Relaxed structures: R-3c Ga2O3(01-12) on R-3m Ba3P2O8(0001)

2 cells of Ga2O3(01-12) on 2 of Ba3P2O8(0001), with [01-1-1] along [1-210]; the film is strained by +4.8% and −3.2% in the plane and −0.4% along its normal. The learned potential PET-MAD placed the film on the substrate, for up to three pairs of terminations. DFT then relaxed up to 6 Å on each side of the interface, with the rest of the substrate held and the rest of the film rigid, and the same atoms of each slab alone.

The interface (18 Ba, 40 Ga, 108 O and 12 P atoms), relaxed in r2SCAN+rVV10:
178
Lattice="5.575 0 0 0 9.6562 0 0 0 51.2" pbc="T T F"
Ba 2.788 4.827 6.584
Ba 0.001 9.655 6.584
O 2.78 0.162 7.011
O 1.535 2.342 7.017
O 4.044 2.331 7.019
O 5.567 4.99 7.011
O 1.256 7.159 7.019
O 4.322 7.17 7.017
P 2.786 1.609 7.554
P 5.573 6.437 7.554
O 2.785 1.602 9.097
Ba 0.001 3.222 9.054
O 2.788 4.827 9.109
O 5.572 6.43 9.097
Ba 2.788 8.05 9.054
O 0.001 9.655 9.109
P 0 0 10.649
P 2.788 4.828 10.649
O 0 1.455 11.17
O 1.528 4.101 11.17
O 4.047 4.101 11.17
O 2.787 6.283 11.17
O 1.26 8.929 11.17
O 4.315 8.929 11.17
Ba 2.787 1.609 11.711
Ba 0 6.438 11.711
Ba 0 3.219 13.436
Ba 2.787 8.047 13.436
O 1.26 0.727 13.976
O 4.315 0.727 13.976
O 2.787 3.373 13.976
O 1.528 5.556 13.976
O 4.047 5.556 13.976
O 0 8.201 13.976
P 0 0 14.507
P 2.787 4.828 14.507
O 0 0 16.041
O 2.787 4.828 16.041
Ba 2.787 1.609 16.057
O 0 3.219 16.073
Ba 0 6.438 16.057
O 2.787 8.047 16.073
P 0 3.219 17.607
P 2.787 8.047 17.607
O 1.26 2.491 18.138
O 4.315 2.491 18.138
O 0 4.673 18.138
O 1.528 7.319 18.138
O 4.047 7.319 18.138
O 2.787 9.502 18.138
Ba 0 0 18.678
Ba 2.787 4.828 18.678
Ba 2.787 1.609 20.403
Ba 0 6.438 20.403
O 2.793 6.606 20.844
O 5.562 1.743 20.884
O 4.311 3.941 20.891
O 4.043 8.81 20.91
O 1.275 3.909 21.014
O 1.532 8.796 20.991
P 2.805 8.036 21.445
P 5.55 3.191 21.451
O 5.431 3.112 22.974
O 0.079 6.422 23.025
O 2.892 7.929 22.967
Ba 2.883 5.004 23.097
Ba 5.496 9.648 23.078
O 2.234 1.048 23.819
P 0.077 6.505 24.577
O 2.954 3.155 25.023
O 0.059 7.976 25.038
P 2.898 1.634 25.066
O 1.349 5.824 25.133
O 4.412 5.775 25.126
O 4.273 0.988 25.286
Ba 0.108 3.323 25.569
Ba 2.83 8.108 25.641
O 1.991 1.232 26.317
O 4.099 2.675 27.986
O 1.29 8.234 28.022
Ga 2.278 1.913 28.074
O 1.238 3.497 28.088
O 3.999 7.417 28.052
Ga 5.059 8.915 28.417
Ga 4.952 4.178 28.604
Ga 2.115 6.683 28.59
O 3.38 0.371 28.904
O 0.547 0.83 28.951
O 3.288 5.188 29.084
O 0.48 5.701 29.075
Ga 4.567 1.74 29.779
Ga 1.86 9.183 29.775
Ga 1.818 4.12 29.852
Ga 4.542 6.661 29.861
O 2.65 2.488 30.212
O 5.381 8.301 30.244
O 5.394 3.418 30.294
O 2.59 7.442 30.284
O 1.657 0.137 31.58
O 4.445 1.046 31.585
O 1.653 4.948 31.588
O 4.429 5.882 31.608
Ga 2.479 1.81 31.963
Ga 5.25 4.202 31.998
Ga 2.452 6.639 31.993
Ga 5.262 9.037 31.971
O 0.919 2.738 32.732
O 3.698 3.273 32.733
O 0.906 7.568 32.73
O 3.7 8.101 32.732
Ga 4.922 1.812 33.458
Ga 2.136 4.199 33.457
Ga 4.922 6.64 33.458
Ga 2.136 9.027 33.457
O 0.16 0.124 33.8
O 2.949 1.06 33.8
O 0.16 4.952 33.8
O 2.949 5.888 33.8
O 4.778 2.54 35.226
O 1.991 3.477 35.225
O 4.778 7.368 35.226
O 1.991 8.305 35.225
Ga 2.808 1.79 35.568
Ga 0.019 4.229 35.569
Ga 2.808 6.618 35.568
Ga 0.019 9.057 35.569
O 4.034 0.328 36.322
O 1.246 0.857 36.322
O 4.034 5.156 36.322
O 1.246 5.685 36.322
Ga 5.263 1.785 37.075
Ga 2.474 4.226 37.076
Ga 5.263 6.613 37.075
Ga 2.474 9.054 37.076
O 3.287 2.538 37.418
O 0.501 3.474 37.418
O 3.287 7.366 37.418
O 0.501 8.302 37.418
O 2.329 0.126 38.843
O 5.118 1.063 38.842
O 2.329 4.954 38.843
O 5.118 5.891 38.842
Ga 3.146 1.815 39.187
Ga 0.359 4.204 39.186
Ga 3.146 6.643 39.187
Ga 0.359 9.033 39.186
O 1.586 2.742 39.939
O 4.373 3.271 39.939
O 1.586 7.57 39.939
O 4.373 8.099 39.939
Ga 0.023 1.817 40.683
Ga 2.811 4.2 40.681
Ga 0.023 6.646 40.683
Ga 2.811 9.028 40.681
O 0.838 0.14 41.061
O 3.624 1.049 41.061
O 0.838 4.968 41.061
O 3.624 5.877 41.061
O 5.457 2.569 42.408
O 2.673 3.448 42.406
O 5.457 7.397 42.408
O 2.673 8.276 42.406
Ga 3.458 1.753 42.843
Ga 0.672 4.263 42.843
Ga 3.458 6.581 42.843
Ga 0.672 9.092 42.843
O 4.726 0.352 43.665
O 1.937 0.835 43.664
O 4.726 5.18 43.665
O 1.937 5.663 43.664
Ga 0.252 1.941 44.217
Ga 3.041 4.076 44.217
Ga 0.252 6.769 44.217
Ga 3.041 8.904 44.217
O 4.014 2.563 44.622
O 1.228 3.452 44.624
O 4.014 7.391 44.622
O 1.228 8.28 44.624

The strained slab of R-3c Ga2O3(01-12) alone (40 Ga and 60 O atoms), relaxed in r2SCAN+rVV10:
100
Lattice="5.575 0 0 0 9.6562 0 0 0 30.24" pbc="T T F"
O 4.042 2.546 6.838
O 1.254 3.434 6.838
O 4.042 7.374 6.838
O 1.254 8.262 6.838
Ga 2.233 1.923 7.237
Ga 5.021 4.057 7.237
Ga 2.233 6.751 7.237
Ga 5.021 8.885 7.237
O 3.348 0.327 7.788
O 0.561 0.824 7.789
O 3.348 5.155 7.788
O 0.561 5.652 7.789
Ga 4.607 1.735 8.605
Ga 1.819 4.245 8.605
Ga 4.607 6.563 8.605
Ga 1.819 9.073 8.605
O 2.594 2.548 9.049
O 5.382 3.431 9.049
O 2.595 7.377 9.049
O 5.382 8.259 9.049
O 1.649 0.12 10.384
O 4.437 1.033 10.383
O 1.65 4.947 10.383
O 4.437 5.861 10.383
Ga 2.459 1.799 10.769
Ga 5.247 4.182 10.769
Ga 2.459 6.627 10.769
Ga 5.247 9.01 10.769
O 0.904 2.725 11.523
O 3.692 3.256 11.523
O 0.904 7.553 11.523
O 3.691 8.084 11.522
Ga 4.916 1.797 12.249
Ga 2.129 4.184 12.249
Ga 4.916 6.625 12.249
Ga 2.129 9.012 12.249
O 0.153 0.109 12.592
O 2.942 1.044 12.592
O 0.153 4.937 12.592
O 2.942 5.873 12.592
O 4.771 2.525 14.017
O 1.984 3.461 14.016
O 4.771 7.353 14.017
O 1.984 8.29 14.016
Ga 2.801 1.775 14.359
Ga 0.012 4.214 14.36
Ga 2.801 6.603 14.359
Ga 0.012 9.042 14.36
O 4.028 0.313 15.113
O 1.24 0.842 15.113
O 4.028 5.141 15.113
O 1.24 5.67 15.113
Ga 5.256 1.769 15.866
Ga 2.467 4.211 15.867
Ga 5.256 6.598 15.866
Ga 2.467 9.039 15.867
O 3.28 2.523 16.21
O 0.494 3.458 16.21
O 3.28 7.351 16.21
O 0.494 8.287 16.21
O 2.323 0.111 17.635
O 5.111 1.047 17.634
O 2.323 4.939 17.635
O 5.111 5.875 17.634
Ga 3.139 1.8 17.978
Ga 0.353 4.189 17.977
Ga 3.139 6.628 17.978
Ga 0.353 9.017 17.977
O 1.579 2.727 18.731
O 4.366 3.256 18.731
O 1.579 7.555 18.731
O 4.366 8.084 18.731
Ga 0.017 1.802 19.474
Ga 2.805 4.185 19.473
Ga 0.017 6.63 19.474
Ga 2.805 9.013 19.473
O 0.832 0.124 19.852
O 3.618 1.034 19.852
O 0.832 4.952 19.852
O 3.618 5.862 19.852
O 5.451 2.554 21.199
O 2.666 3.433 21.197
O 5.451 7.382 21.199
O 2.666 8.261 21.197
Ga 3.452 1.738 21.634
Ga 0.665 4.248 21.634
Ga 3.452 6.566 21.634
Ga 0.665 9.076 21.634
O 4.719 0.337 22.456
O 1.93 0.82 22.455
O 4.719 5.165 22.456
O 1.93 5.648 22.455
Ga 0.245 1.926 23.009
Ga 3.034 4.06 23.009
Ga 0.245 6.754 23.009
Ga 3.034 8.889 23.009
O 4.008 2.547 23.414
O 1.221 3.437 23.416
O 4.008 7.376 23.414
O 1.221 8.265 23.416
